Relaxed structures from a DFT study of Sn on N's site at the inversion domain boundary of the type IDB* on (10-10) in GaN (P63mc)

They can include metastable forms and reference structures, such as a clean host or a free molecule. Learned potentials proposed many of the starting structures, and made any amorphous part.

A guest at one site (Ga144N143Sn, charge -1), relaxed in r2SCAN:
288
Lattice="9.551 0 0 0 10.3685 0 0 0 33.1744" pbc="T T T"
N 3.247 3.206 0.705
N 9.486 3.206 0.705
N 3.23 8.395 0.824
N 6.367 8.384 0.85
N 9.504 8.395 0.824
Ga 3.226 10.325 0.822
Ga 9.507 10.325 0.822
N 6.367 3.19 0.851
Ga 6.367 5.136 0.876
Ga 0.021 5.161 0.862
Ga 3.162 5.161 0.862
Ga 6.367 10.347 0.864
Ga 1.591 2.437 1.428
N 1.591 0.49 1.679
N 1.591 5.965 1.686
Ga 1.591 7.883 1.732
N 4.778 0.623 1.784
N 7.956 0.623 1.784
Ga 4.756 2.583 1.795
Ga 7.977 2.583 1.795
N 4.768 5.775 1.789
N 7.965 5.775 1.789
Ga 4.782 7.728 1.779
Ga 7.951 7.728 1.779
Ga 1.591 0.088 3.635
N 4.86 3.214 3.645
N 7.873 3.214 3.645
Sn 1.591 3.274 3.608
Ga 1.591 5.612 3.633
N 1.591 8.449 3.626
N 4.812 8.397 3.602
N 7.921 8.397 3.602
Ga 4.813 10.326 3.62
Ga 7.921 10.326 3.62
Ga 4.754 5.167 3.655
Ga 7.979 5.167 3.655
Ga 6.367 7.726 4.548
N 3.26 0.487 4.621
N 9.473 0.487 4.621
N 6.367 0.614 4.583
Ga 6.367 2.564 4.58
N 6.367 5.79 4.567
N 3.257 5.969 4.609
N 9.476 5.969 4.609
Ga 3.221 7.883 4.574
Ga 9.513 7.883 4.574
Ga 3.443 2.432 4.742
Ga 9.291 2.432 4.742
N 6.367 3.207 6.446
Ga 3.193 5.165 6.387
Ga 6.367 5.155 6.41
Ga 9.54 5.165 6.387
N 6.367 8.392 6.399
Ga 6.367 10.337 6.426
N 3.261 3.222 6.546
N 9.472 3.222 6.546
N 3.184 8.402 6.459
N 9.549 8.402 6.459
Ga 3.195 10.323 6.477
Ga 9.538 10.323 6.477
N 1.591 0.616 7.312
N 4.792 0.597 7.347
N 7.941 0.597 7.347
Ga 1.591 2.599 7.287
N 1.591 5.761 7.293
N 4.783 5.782 7.311
N 7.95 5.782 7.311
Ga 1.591 7.735 7.295
Ga 4.784 7.748 7.296
Ga 7.95 7.748 7.296
Ga 4.818 2.587 7.399
Ga 7.915 2.587 7.399
Ga 1.591 0.663 9.25
Ga 1.591 5.814 9.233
Ga 4.777 5.827 9.244
Ga 7.956 5.827 9.244
Ga 4.782 0.631 9.281
Ga 7.951 0.631 9.281
N 1.591 2.634 9.264
N 4.793 2.606 9.333
N 7.94 2.606 9.333
N 1.591 7.796 9.251
N 4.778 7.811 9.255
N 7.956 7.811 9.255
N 0.007 0.01 10.149
N 3.175 0.01 10.149
Ga 0.002 3.254 10.138
Ga 3.18 3.254 10.138
N 3.184 5.198 10.14
N 9.549 5.198 10.14
Ga 0.003 8.434 10.118
Ga 3.179 8.434 10.118
Ga 6.367 8.429 10.132
N 6.367 -0.001 10.174
Ga 6.367 3.259 10.188
N 6.367 5.201 10.152
Ga 0.002 0.667 11.979
Ga 3.18 0.667 11.979
Ga 6.367 0.666 11.995
N 0.002 2.616 11.993
N 3.18 2.616 11.993
N 6.367 2.613 12.025
Ga 0 5.852 11.97
Ga 3.182 5.852 11.97
Ga 6.367 5.853 11.981
N -0.001 7.801 11.975
N 3.183 7.801 11.975
N 6.367 7.798 11.987
N 1.591 0.022 12.896
N 4.77 0.023 12.898
N 7.963 0.023 12.898
Ga 1.591 3.256 12.892
Ga 4.768 3.255 12.901
Ga 7.965 3.255 12.901
N 1.591 5.21 12.889
N 4.772 5.209 12.892
N 7.962 5.209 12.892
Ga 1.591 8.438 12.88
Ga 4.772 8.439 12.883
Ga 7.961 8.439 12.883
Ga 1.591 0.667 14.723
Ga 4.773 0.666 14.726
Ga 7.961 0.666 14.726
N 1.591 2.619 14.735
N 4.772 2.618 14.741
N 7.962 2.618 14.741
Ga 1.591 5.852 14.718
Ga 4.773 5.852 14.721
Ga 7.96 5.852 14.721
N 1.591 7.803 14.725
N 4.774 7.803 14.728
N 7.959 7.803 14.728
N 0.001 0.026 15.642
N 3.182 0.026 15.642
N 6.367 0.027 15.64
Ga 0.001 3.26 15.642
Ga 3.181 3.26 15.642
Ga 6.367 3.259 15.639
N 0 5.212 15.639
N 3.182 5.212 15.639
N 6.367 5.212 15.638
Ga 0 8.443 15.634
Ga 3.182 8.443 15.634
Ga 6.367 8.443 15.634
Ga 0 0.668 17.472
Ga 3.182 0.668 17.472
Ga 6.367 0.668 17.471
N 0 2.62 17.479
N 3.182 2.62 17.479
N 6.367 2.62 17.477
Ga 0 5.853 17.469
Ga 3.183 5.853 17.469
Ga 6.367 5.853 17.468
N 0 7.805 17.473
N 3.183 7.805 17.473
N 6.367 7.805 17.473
N 1.591 0.028 18.387
N 4.775 0.029 18.386
N 7.958 0.029 18.386
Ga 1.591 3.262 18.386
Ga 4.775 3.262 18.384
Ga 7.959 3.262 18.384
N 1.591 5.214 18.385
N 4.775 5.213 18.384
N 7.959 5.213 18.384
Ga 1.591 8.446 18.383
Ga 4.775 8.446 18.383
Ga 7.959 8.446 18.383
Ga 1.591 0.668 20.221
Ga 4.775 0.668 20.221
Ga 7.959 0.668 20.221
N 1.591 2.62 20.22
N 4.775 2.621 20.219
N 7.959 2.621 20.219
Ga 1.591 5.853 20.22
Ga 4.775 5.852 20.219
Ga 7.959 5.852 20.219
N 1.591 7.805 20.219
N 4.775 7.805 20.219
N 7.959 7.805 20.219
N -0.001 0.03 21.131
N 3.183 0.03 21.131
N 6.367 0.03 21.131
Ga 0 3.266 21.124
Ga 3.183 3.266 21.124
Ga 6.367 3.266 21.123
N -0.001 5.214 21.13
N 3.183 5.214 21.13
N 6.367 5.214 21.129
Ga -0.001 8.45 21.125
Ga 3.183 8.45 21.125
Ga 6.367 8.45 21.125
Ga 0 0.668 22.977
Ga 3.182 0.668 22.977
Ga 6.367 0.668 22.977
N 0.001 2.611 22.957
N 3.182 2.611 22.957
N 6.367 2.611 22.957
Ga 0 5.853 22.976
Ga 3.182 5.853 22.976
Ga 6.367 5.854 22.975
N 0 7.796 22.96
N 3.182 7.796 22.96
N 6.367 7.797 22.96
N 4.774 0.037 23.847
N 7.959 0.038 23.847
Ga 1.591 3.244 23.842
Ga 4.774 3.244 23.837
Ga 7.96 3.244 23.837
N 1.591 5.224 23.849
N 4.775 5.225 23.846
N 7.959 5.225 23.846
Ga 1.591 8.426 23.847
Ga 4.774 8.425 23.845
Ga 7.959 8.425 23.845
N 1.591 0.038 23.85
N 1.591 3.175 25.778
N 4.772 3.175 25.771
N 7.961 3.175 25.771
Ga 1.591 5.156 25.798
Ga 4.774 5.155 25.794
Ga 7.959 5.155 25.794
N 1.591 8.359 25.786
N 4.773 8.359 25.783
N 7.96 8.359 25.783
Ga 1.591 10.339 25.798
Ga 4.773 10.338 25.794
Ga 7.96 10.338 25.794
Ga 6.367 2.545 26.641
N 3.183 0.603 26.672
N 6.367 0.602 26.664
N 9.55 0.603 26.672
Ga 3.184 2.546 26.657
Ga 9.55 2.546 26.657
N 3.184 5.787 26.673
N 6.367 5.788 26.667
N 9.55 5.787 26.673
Ga 0 7.73 26.67
Ga 3.183 7.73 26.67
Ga 6.367 7.73 26.663
N 3.187 3.188 28.489
N 6.367 3.192 28.464
N 9.547 3.188 28.489
Ga 3.185 5.137 28.522
Ga 6.367 5.138 28.513
Ga 9.549 5.137 28.522
N -0.001 8.371 28.507
N 3.183 8.371 28.507
N 6.367 8.37 28.499
Ga 3.184 10.32 28.519
Ga 6.367 10.317 28.508
Ga 9.55 10.32 28.519
N 1.591 0.597 29.414
N 4.78 0.597 29.409
N 7.953 0.597 29.409
Ga 1.591 2.551 29.401
Ga 4.79 2.551 29.393
Ga 7.943 2.551 29.393
N 1.591 5.784 29.418
N 4.779 5.784 29.418
N 7.955 5.784 29.418
Ga 1.591 7.736 29.433
Ga 4.778 7.735 29.426
Ga 7.956 7.735 29.426
N 1.591 3.193 31.22
N 4.812 3.199 31.202
N 7.921 3.199 31.202
Ga 1.591 5.147 31.269
Ga 4.782 5.147 31.27
Ga 7.952 5.147 31.27
N 1.591 8.377 31.264
N 4.782 8.375 31.253
N 7.951 8.375 31.253
Ga 1.591 10.329 31.266
Ga 4.785 10.325 31.257
Ga 7.948 10.325 31.257
N 3.195 0.606 32.149
N 9.538 0.606 32.149
Ga 3.224 2.561 32.092
Ga 9.51 2.561 32.092
N 6.367 0.603 32.183
Ga 6.367 2.562 32.191
N 3.188 5.787 32.168
N 6.367 5.786 32.195
N 9.545 5.787 32.168
Ga 3.19 7.733 32.182
Ga 6.367 7.739 32.196
Ga 9.544 7.733 32.182

A guest at one site (Ga144N143Sn, charge -1), relaxed in r2SCAN:
288
Lattice="9.551 0 0 0 10.3685 0 0 0 33.1744" pbc="T T T"
Ga 3.443 10.208 0.682
Ga 9.293 10.208 0.682
N 3.259 3.366 0.811
N 9.477 3.366 0.812
Ga 3.222 5.283 0.843
Ga 9.514 5.283 0.843
N 3.26 8.259 0.805
N 9.475 8.259 0.805
N 6.368 8.382 0.844
Ga 6.368 10.337 0.839
N 6.368 3.189 0.852
Ga 6.368 5.128 0.868
N 4.862 0.612 1.783
N 7.873 0.612 1.783
Sn 1.592 0.669 1.826
Ga 4.756 2.563 1.768
Ga 7.98 2.563 1.768
Ga 1.592 3.007 1.79
N 1.592 5.846 1.799
N 4.813 5.793 1.821
N 7.923 5.793 1.821
Ga 4.813 7.722 1.804
Ga 7.923 7.722 1.804
Ga 1.592 7.853 1.792
N 4.77 3.172 3.635
N 7.966 3.172 3.635
Ga 4.783 5.126 3.646
Ga 7.952 5.126 3.646
N 4.778 8.389 3.639
N 7.957 8.389 3.639
Ga 4.757 10.35 3.633
Ga 7.979 10.35 3.633
N 1.592 3.361 3.739
Ga 1.592 5.279 3.694
N 1.592 8.257 3.747
Ga 1.592 10.205 4.007
Ga 6.368 2.528 4.542
N 6.368 0.586 4.575
Ga 0.022 2.552 4.556
Ga 3.163 2.552 4.556
N 3.231 5.789 4.602
N 6.368 5.778 4.575
N 9.505 5.789 4.602
Ga 3.228 7.716 4.594
Ga 6.368 7.737 4.55
Ga 9.508 7.716 4.594
N 3.25 0.602 4.725
N 9.486 0.602 4.725
N 3.189 3.191 6.429
N 6.368 3.188 6.401
N 9.546 3.191 6.429
Ga 3.191 5.128 6.428
Ga 6.368 5.133 6.413
Ga 9.545 5.128 6.428
N 3.196 8.38 6.443
N 6.368 8.375 6.406
N 9.539 8.38 6.443
Ga 6.368 10.324 6.416
Ga 3.224 10.324 6.521
Ga 9.512 10.324 6.521
Ga 1.592 2.56 7.299
Ga 4.782 2.557 7.298
Ga 7.953 2.557 7.298
N 1.592 5.766 7.307
N 4.783 5.761 7.319
N 7.952 5.761 7.319
Ga 1.592 7.744 7.292
Ga 4.787 7.739 7.302
Ga 7.948 7.739 7.302
N 1.592 0.574 7.354
N 4.815 0.58 7.371
N 7.921 0.58 7.371
Ga 1.592 5.837 9.245
N 1.592 7.819 9.249
Ga 1.592 0.663 9.278
Ga 4.791 0.664 9.287
Ga 7.945 0.664 9.287
N 1.592 2.641 9.258
N 4.778 2.644 9.259
N 7.957 2.643 9.259
Ga 4.779 5.834 9.253
Ga 7.957 5.834 9.253
N 4.78 7.816 9.255
N 7.955 7.816 9.255
Ga 0 3.269 10.123
Ga 3.185 3.269 10.123
Ga 6.368 3.27 10.13
N 0.002 5.212 10.143
N 3.183 5.212 10.143
Ga -0.001 8.449 10.118
Ga 3.185 8.449 10.118
Ga 6.368 8.448 10.13
N 3.188 0.025 10.157
N 6.368 0.021 10.182
N 9.548 0.025 10.157
N 6.368 5.211 10.151
Ga 0 0.679 11.984
Ga 3.185 0.679 11.984
Ga 6.368 0.68 11.999
N 0 2.629 11.977
N 3.185 2.629 11.977
N 6.368 2.629 11.983
Ga 0.001 5.865 11.973
Ga 3.184 5.865 11.973
Ga 6.368 5.864 11.979
N 0 7.813 11.973
N 3.184 7.813 11.973
N 6.368 7.811 11.981
N 1.592 0.035 12.894
N 4.773 0.035 12.9
N 7.962 0.035 12.9
Ga 1.592 3.267 12.881
Ga 4.775 3.267 12.884
Ga 7.961 3.267 12.884
N 1.592 5.22 12.887
N 4.774 5.22 12.889
N 7.961 5.22 12.889
Ga 1.592 8.451 12.879
Ga 4.775 8.45 12.883
Ga 7.961 8.45 12.883
Ga 1.592 0.676 14.722
Ga 4.775 0.677 14.726
Ga 7.961 0.677 14.726
N 1.592 2.628 14.723
N 4.776 2.628 14.726
N 7.96 2.628 14.726
Ga 1.592 5.861 14.717
Ga 4.775 5.861 14.719
Ga 7.96 5.861 14.719
N 1.592 7.812 14.721
N 4.775 7.812 14.724
N 7.96 7.812 14.724
N 0.002 0.035 15.638
N 3.183 0.035 15.638
N 6.368 0.035 15.638
Ga 0.001 3.268 15.633
Ga 3.184 3.268 15.633
Ga 6.368 3.268 15.634
N 0.001 5.22 15.634
N 3.183 5.22 15.634
N 6.368 5.22 15.634
Ga 0.001 8.452 15.632
Ga 3.184 8.452 15.632
Ga 6.368 8.452 15.632
Ga 0.001 0.675 17.469
Ga 3.184 0.675 17.469
Ga 6.368 0.675 17.469
N 0.001 2.627 17.47
N 3.184 2.627 17.47
N 6.368 2.627 17.47
Ga 0.001 5.859 17.467
Ga 3.184 5.859 17.467
Ga 6.368 5.859 17.467
N 0.001 7.81 17.468
N 3.184 7.81 17.468
N 6.368 7.811 17.468
N 1.592 0.034 18.379
N 4.776 0.034 18.38
N 7.96 0.034 18.38
Ga 1.592 3.267 18.381
Ga 4.776 3.267 18.381
Ga 7.96 3.267 18.381
N 1.592 5.218 18.38
N 4.776 5.218 18.38
N 7.96 5.218 18.38
Ga 1.592 8.451 18.379
Ga 4.776 8.451 18.379
Ga 7.96 8.451 18.379
Ga 1.592 0.671 20.215
Ga 4.776 0.671 20.216
Ga 7.96 0.671 20.216
N 1.592 2.624 20.214
N 4.776 2.624 20.215
N 7.96 2.624 20.215
Ga 1.592 5.855 20.217
Ga 4.776 5.855 20.218
Ga 7.96 5.855 20.218
N 1.592 7.807 20.212
N 4.776 7.808 20.213
N 7.96 7.808 20.213
N 0.001 0.031 21.121
N 3.183 0.031 21.121
N 6.368 0.032 21.122
Ga 0.001 3.268 21.123
Ga 3.184 3.268 21.123
Ga 6.368 3.267 21.124
N 0.001 5.216 21.126
N 3.184 5.216 21.126
N 6.368 5.216 21.126
Ga 0.001 8.451 21.12
Ga 3.184 8.451 21.12
Ga 6.368 8.452 21.12
Ga 0.002 0.669 22.967
Ga 3.182 0.669 22.967
Ga 6.368 0.668 22.97
N 0.002 2.612 22.956
N 3.183 2.612 22.956
N 6.368 2.612 22.957
Ga 0.001 5.851 22.974
Ga 3.183 5.851 22.974
Ga 6.368 5.851 22.974
N 0.002 7.794 22.951
N 3.183 7.794 22.951
N 6.368 7.794 22.952
N 1.592 0.036 23.837
N 4.773 0.035 23.83
N 7.962 0.035 23.83
Ga 1.592 3.242 23.846
Ga 4.775 3.241 23.844
Ga 7.961 3.241 23.844
N 1.592 5.223 23.847
N 4.775 5.222 23.844
N 7.96 5.222 23.844
Ga 1.592 8.424 23.84
Ga 4.774 8.424 23.836
Ga 7.961 8.424 23.836
N 1.592 3.177 25.783
N 4.772 3.177 25.78
N 7.964 3.177 25.78
Ga 1.592 5.156 25.798
Ga 4.773 5.155 25.794
Ga 7.962 5.155 25.794
N 1.592 8.36 25.776
N 4.773 8.36 25.771
N 7.963 8.36 25.771
Ga 1.592 10.342 25.785
Ga 4.769 10.342 25.776
Ga 7.967 10.342 25.776
N 6.368 0.609 26.621
Ga 6.368 7.728 26.646
N 0.003 0.605 26.657
N 3.182 0.605 26.657
Ga 0.002 2.548 26.67
Ga 3.182 2.548 26.67
Ga 6.368 2.55 26.657
N 0 5.788 26.672
N 3.184 5.788 26.672
N 6.368 5.787 26.662
Ga 0.001 7.732 26.662
Ga 3.183 7.732 26.662
N 0.004 3.188 28.506
N 3.181 3.188 28.506
N 6.368 3.192 28.49
Ga 0.001 5.136 28.522
Ga 3.183 5.136 28.522
Ga 6.368 5.135 28.51
N 0 8.371 28.497
N 3.185 8.371 28.497
N 6.368 8.369 28.476
Ga 0.005 10.323 28.506
Ga 3.18 10.323 28.506
Ga 6.368 10.318 28.452
N 4.796 0.604 29.347
N 7.94 0.604 29.347
N 1.592 0.595 29.407
Ga 1.592 2.545 29.439
Ga 4.779 2.555 29.421
Ga 7.956 2.555 29.421
N 1.592 5.783 29.42
N 4.781 5.779 29.414
N 7.955 5.779 29.414
Ga 1.592 7.74 29.425
Ga 4.783 7.73 29.407
Ga 7.952 7.73 29.407
N 4.784 3.191 31.249
N 7.952 3.191 31.249
N 4.794 8.377 31.229
N 7.942 8.377 31.229
Ga 4.818 10.33 31.175
Ga 7.917 10.33 31.175
N 1.592 3.177 31.273
Ga 1.592 5.127 31.266
Ga 4.784 5.135 31.265
Ga 7.952 5.135 31.265
N 1.592 8.392 31.253
Ga 1.592 10.348 31.278
N 3.262 0.609 32.055
N 9.473 0.609 32.055
N 3.186 5.795 32.138
N 9.55 5.795 32.138
Ga 3.195 7.724 32.134
Ga 9.541 7.724 32.134
N 6.368 0.598 32.151
Ga 3.195 2.565 32.214
Ga 6.368 2.555 32.189
Ga 9.541 2.565 32.214
N 6.368 5.783 32.194
Ga 6.368 7.735 32.186

A guest at one site (Ga144N143Sn, charge -1), relaxed in r2SCAN:
288
Lattice="9.551 0 0 0 10.3685 0 0 0 33.1744" pbc="T T T"
Sn 0.003 3.269 0.845
N 3.223 8.392 0.847
N 6.333 8.392 0.847
Ga 0.002 0.083 0.875
N 3.273 3.21 0.887
N 6.283 3.21 0.887
Ga 3.166 5.161 0.899
Ga 6.39 5.161 0.899
Ga 0.002 5.607 0.877
N 0.002 8.445 0.87
Ga 3.223 10.321 0.862
Ga 6.333 10.321 0.862
N 4.778 0.611 1.824
Ga 4.778 2.565 1.83
N 4.778 5.787 1.816
Ga 4.778 7.726 1.8
Ga 1.632 7.88 1.825
Ga 7.924 7.881 1.825
N 1.671 0.487 1.863
N 7.885 0.487 1.863
N 1.669 5.964 1.856
N 7.887 5.964 1.856
Ga 1.854 2.436 1.986
Ga 7.702 2.436 1.987
Ga 1.605 5.162 3.629
Ga 7.951 5.162 3.629
N 4.778 8.38 3.649
N 4.778 3.194 3.693
Ga 4.778 5.153 3.654
N 1.596 8.392 3.705
N 7.96 8.392 3.705
Ga 1.605 10.322 3.71
Ga 4.778 10.333 3.659
Ga 7.951 10.322 3.71
N 1.673 3.205 3.789
N 7.883 3.206 3.789
N 0.002 0.619 4.59
N 3.204 0.603 4.615
N 6.351 0.603 4.615
Ga 0.002 2.572 4.558
N 0.002 5.772 4.568
N 3.193 5.787 4.592
N 6.363 5.787 4.592
Ga 0.002 7.719 4.569
Ga 3.194 7.728 4.571
Ga 6.362 7.728 4.571
Ga 3.229 2.554 4.664
Ga 6.327 2.554 4.664
N 0.002 3.199 6.433
Ga 0.002 5.139 6.408
Ga 3.189 5.149 6.426
Ga 6.367 5.149 6.426
N 0.002 8.387 6.419
N 3.191 8.382 6.424
N 6.365 8.383 6.424
Ga 0.002 10.334 6.425
Ga 3.194 10.323 6.444
Ga 6.362 10.323 6.444
N 3.206 3.209 6.495
N 6.35 3.209 6.495
N 1.595 0.586 7.318
N 4.778 0.584 7.342
N 7.961 0.586 7.318
Ga 1.59 2.571 7.31
Ga 7.966 2.571 7.31
N 1.59 5.773 7.304
N 4.778 5.778 7.318
N 7.966 5.773 7.304
Ga 1.593 7.751 7.291
Ga 4.778 7.75 7.303
Ga 7.963 7.751 7.291
Ga 4.778 2.569 7.366
Ga 1.593 5.832 9.24
Ga 7.963 5.832 9.24
N 1.594 7.812 9.246
N 7.962 7.812 9.246
Ga 1.593 0.647 9.253
Ga 4.778 0.637 9.274
Ga 7.962 0.647 9.253
N 1.592 2.625 9.264
N 4.778 2.615 9.302
N 7.963 2.625 9.264
Ga 4.778 5.833 9.25
N 4.778 7.815 9.256
N 0.002 0.016 10.143
N 3.18 0.013 10.15
N 6.376 0.013 10.15
Ga 0.002 3.259 10.127
Ga 3.18 3.259 10.135
Ga 6.376 3.259 10.135
N 0.002 5.202 10.137
N 3.183 5.202 10.138
N 6.372 5.202 10.138
Ga 0.002 8.441 10.116
Ga 3.183 8.439 10.121
Ga 6.373 8.439 10.121
Ga 0.002 0.672 11.973
Ga 3.184 0.672 11.977
Ga 6.372 0.672 11.977
N 0.002 2.621 11.978
N 3.183 2.62 11.984
N 6.373 2.62 11.984
Ga 0.002 5.857 11.967
Ga 3.185 5.856 11.97
Ga 6.371 5.856 11.97
N 0.002 7.805 11.969
N 3.185 7.804 11.972
N 6.371 7.804 11.972
N 1.592 0.027 12.887
N 4.778 0.028 12.885
N 7.963 0.027 12.887
Ga 1.592 3.26 12.884
Ga 4.778 3.259 12.881
Ga 7.964 3.26 12.884
N 1.593 5.213 12.882
N 4.778 5.213 12.881
N 7.963 5.213 12.882
Ga 1.593 8.443 12.877
Ga 4.778 8.443 12.876
Ga 7.963 8.443 12.877
Ga 1.593 0.671 14.717
Ga 4.778 0.671 14.716
Ga 7.962 0.671 14.717
N 1.593 2.622 14.722
N 4.778 2.622 14.721
N 7.962 2.622 14.722
Ga 1.594 5.856 14.713
Ga 4.778 5.855 14.712
Ga 7.962 5.856 14.713
N 1.594 7.807 14.717
N 4.778 7.807 14.717
N 7.962 7.807 14.717
N 0.002 0.03 15.631
N 3.186 0.03 15.63
N 6.37 0.03 15.63
Ga 0.002 3.263 15.63
Ga 3.186 3.263 15.629
Ga 6.37 3.263 15.629
N 0.002 5.215 15.628
N 3.186 5.215 15.628
N 6.37 5.215 15.628
Ga 0.002 8.447 15.628
Ga 3.186 8.447 15.627
Ga 6.37 8.447 15.627
Ga 0.002 0.671 17.463
Ga 3.186 0.671 17.463
Ga 6.37 0.671 17.463
N 0.002 2.623 17.463
N 3.186 2.623 17.463
N 6.37 2.623 17.463
Ga 0.002 5.856 17.461
Ga 3.186 5.856 17.461
Ga 6.37 5.856 17.461
N 0.002 7.808 17.463
N 3.186 7.808 17.463
N 6.37 7.808 17.463
N 1.594 0.032 18.375
N 4.778 0.032 18.374
N 7.962 0.032 18.375
Ga 1.594 3.265 18.374
Ga 4.778 3.265 18.373
Ga 7.962 3.265 18.374
N 1.594 5.216 18.373
N 4.778 5.216 18.373
N 7.962 5.216 18.373
Ga 1.594 8.449 18.376
Ga 4.778 8.449 18.376
Ga 7.962 8.449 18.376
Ga 1.594 0.67 20.213
Ga 4.778 0.67 20.213
Ga 7.962 0.67 20.213
N 1.593 2.623 20.205
N 4.778 2.623 20.205
N 7.963 2.623 20.205
Ga 1.593 5.855 20.211
Ga 4.778 5.855 20.211
Ga 7.962 5.855 20.211
N 1.593 7.808 20.209
N 4.778 7.808 20.209
N 7.962 7.808 20.209
N 0.002 0.032 21.122
N 3.186 0.032 21.119
N 6.37 0.032 21.119
Ga 0.002 3.268 21.115
Ga 3.185 3.268 21.111
Ga 6.371 3.268 21.111
N 0.002 5.217 21.12
N 3.185 5.217 21.117
N 6.37 5.217 21.117
Ga 0.002 8.452 21.12
Ga 3.185 8.453 21.118
Ga 6.371 8.453 21.118
N 0.002 2.613 22.945
N 3.184 2.612 22.939
N 6.372 2.612 22.939
N 3.184 7.799 22.949
N 6.372 7.799 22.949
Ga 0.002 0.669 22.972
Ga 3.185 0.669 22.968
Ga 6.371 0.669 22.968
Ga 0.002 5.855 22.971
Ga 3.184 5.856 22.966
Ga 6.371 5.856 22.966
N 0.002 7.798 22.952
N 1.595 0.039 23.842
N 4.778 0.037 23.834
N 7.961 0.039 23.842
Ga 1.595 3.247 23.829
Ga 4.778 3.249 23.813
Ga 7.961 3.246 23.829
N 1.595 5.226 23.839
N 4.778 5.229 23.831
N 7.961 5.226 23.839
Ga 1.594 8.426 23.843
Ga 4.778 8.424 23.835
Ga 7.962 8.426 23.843
N 4.778 3.174 25.735
N 1.598 3.172 25.761
N 7.958 3.172 25.761
Ga 1.596 5.154 25.793
Ga 4.778 5.153 25.783
Ga 7.96 5.154 25.793
N 1.594 8.358 25.78
N 4.778 8.356 25.77
N 7.962 8.358 25.78
Ga 1.595 10.337 25.794
Ga 4.778 10.333 25.783
Ga 7.961 10.337 25.794
Ga 0.002 2.545 26.637
Ga 3.201 2.545 26.628
Ga 6.355 2.545 26.628
N 0.002 0.601 26.664
N 3.191 0.6 26.659
N 6.364 0.6 26.659
N 0.002 5.788 26.665
N 3.19 5.787 26.664
N 6.366 5.787 26.664
Ga 0.002 7.73 26.669
Ga 3.189 7.728 26.662
Ga 6.367 7.728 26.662
N 3.224 3.194 28.444
N 6.332 3.194 28.444
N 0.002 3.187 28.463
Ga 0.002 5.138 28.519
Ga 3.193 5.139 28.519
Ga 6.363 5.139 28.519
N 0.002 8.371 28.508
N 3.193 8.369 28.497
N 6.363 8.369 28.497
Ga 0.002 10.32 28.518
Ga 3.197 10.316 28.508
Ga 6.359 10.316 28.508
Ga 1.635 2.558 29.332
Ga 7.921 2.558 29.332
N 1.606 0.602 29.393
N 4.778 0.598 29.427
N 7.949 0.602 29.393
Ga 4.778 2.558 29.432
N 1.599 5.782 29.412
N 4.778 5.781 29.44
N 7.957 5.782 29.412
Ga 1.601 7.729 29.424
Ga 4.778 7.735 29.439
Ga 7.955 7.729 29.424
N 1.659 3.201 31.121
N 7.896 3.201 31.121
N 1.641 8.39 31.243
N 7.915 8.39 31.243
Ga 1.638 10.32 31.24
Ga 7.918 10.32 31.24
N 4.778 3.186 31.268
Ga 4.778 5.131 31.295
Ga 1.573 5.156 31.282
Ga 7.983 5.156 31.282
N 4.778 8.379 31.269
Ga 4.778 10.342 31.283
Ga 0.002 2.433 31.841
N 0.002 0.486 32.096
N 0.002 5.961 32.105
N 3.189 0.619 32.202
N 6.367 0.619 32.202
Ga 3.168 2.579 32.212
Ga 6.388 2.579 32.212
N 3.18 5.771 32.208
N 6.376 5.771 32.208
Ga 3.194 7.724 32.199
Ga 6.362 7.724 32.199
Ga 0.002 7.879 32.152
